Relaxed surfaces of S3LiY2 (C2/m)

Miller indices refer to the conventional cell with roughly a = 6.7 Å, b = 11.6 Å, c = 6.7 Å, beta = 109.5°. A slab's termination, or an adsorbate's site, needn't be the most stable one. Unless it was free, the lattice is the bulk crystal's, which may come from another functional.

A (131) slab (8 Li, 24 S and 16 Y atoms), relaxed in r2SCAN:
48
Lattice="8.657 0 0 3.4539 10.3858 0 0 0 23.5695" pbc="T T F"
S 4.758 1.266 7.554
S 8.266 3.02 7.596
S 3.001 4.757 7.639
S 6.503 6.487 7.638
S 9.908 8.227 7.555
S 4.744 9.967 7.584
Y 7.354 0.424 7.838
Y 2.207 2.164 7.845
Y 9.085 5.633 7.822
Y 7.319 9.077 7.827
Li 5.498 4.026 7.865
Li 3.893 7.215 7.86
Li 4.783 1.32 10.29
Li 9.949 8.218 10.283
S 7.284 0.389 10.431
Y 8.191 3.011 10.441
S 5.607 3.844 10.354
Y 3.057 4.767 10.442
Y 6.456 6.473 10.426
S 3.846 7.373 10.377
S 7.388 9.099 10.422
Y 4.735 9.946 10.436
S 2.197 2.151 10.474
S 9.092 5.662 10.451
Y 7.383 0.459 13.128
S 4.72 1.319 13.095
S 8.29 3.081 13.139
Y 5.636 3.91 13.133
S 2.983 4.757 13.147
Y 3.915 7.383 13.143
S 9.936 8.194 13.118
Y 7.314 9.089 13.127
S 6.525 6.483 13.193
S 4.764 10.012 13.215
Li 2.134 2.15 13.279
Li 9.079 5.637 13.286
Y 4.71 1.307 15.724
Y 8.22 3.046 15.731
Y 3.052 4.779 15.743
Li 6.478 6.641 15.709
Y 9.943 8.223 15.747
Li 4.873 9.83 15.704
S 3.868 7.369 15.932
S 7.37 9.099 15.93
S 7.308 0.45 15.973
S 2.159 2.204 16.015
S 5.627 3.889 15.986
S 9.12 5.629 16.014

A (10-1) slab (8 Li, 24 S and 16 Y atoms), relaxed in r2SCAN:
48
Lattice="7.7476 0 0 0 11.6131 0 0 0 23.5716" pbc="T T F"
S 1.983 0 7.631
S 5.77 0 7.642
S 1.954 3.89 7.559
S 5.814 3.872 7.581
S 1.954 7.724 7.559
S 5.814 7.741 7.581
Y 3.872 1.956 7.817
Y 0.01 5.807 7.828
Y 3.872 9.657 7.817
Li 0.051 1.811 7.855
Y 3.88 5.807 7.85
Li 0.051 9.802 7.855
Li 1.921 3.833 10.274
Li 1.921 7.78 10.274
Y 1.908 0 10.421
Y 5.853 0 10.428
S 0.035 1.975 10.36
Y 5.836 3.886 10.431
S 0.087 5.807 10.44
S 3.83 5.807 10.443
Y 5.836 7.727 10.431
S 0.035 9.638 10.36
S 3.857 1.961 10.452
S 3.857 9.652 10.452
S 1.987 0 13.128
S 5.73 0 13.132
Y 7.729 1.92 13.14
S 1.96 3.846 13.12
Y 7.712 5.807 13.144
S 1.96 7.767 13.12
Y 7.729 9.693 13.14
S 5.781 3.832 13.212
Y 3.909 5.807 13.151
S 5.781 7.781 13.212
Li 3.896 1.973 13.298
Li 3.896 9.64 13.298
Y 1.937 0 15.721
Y 5.807 0 15.744
Li 5.766 3.995 15.716
Li 5.766 7.618 15.716
Y 1.945 3.85 15.755
Y 1.945 7.763 15.755
S 0.047 5.807 15.93
S 3.834 5.807 15.941
S 0.003 1.934 15.991
S 3.863 1.917 16.013
S 0.003 9.679 15.991
S 3.863 9.696 16.013
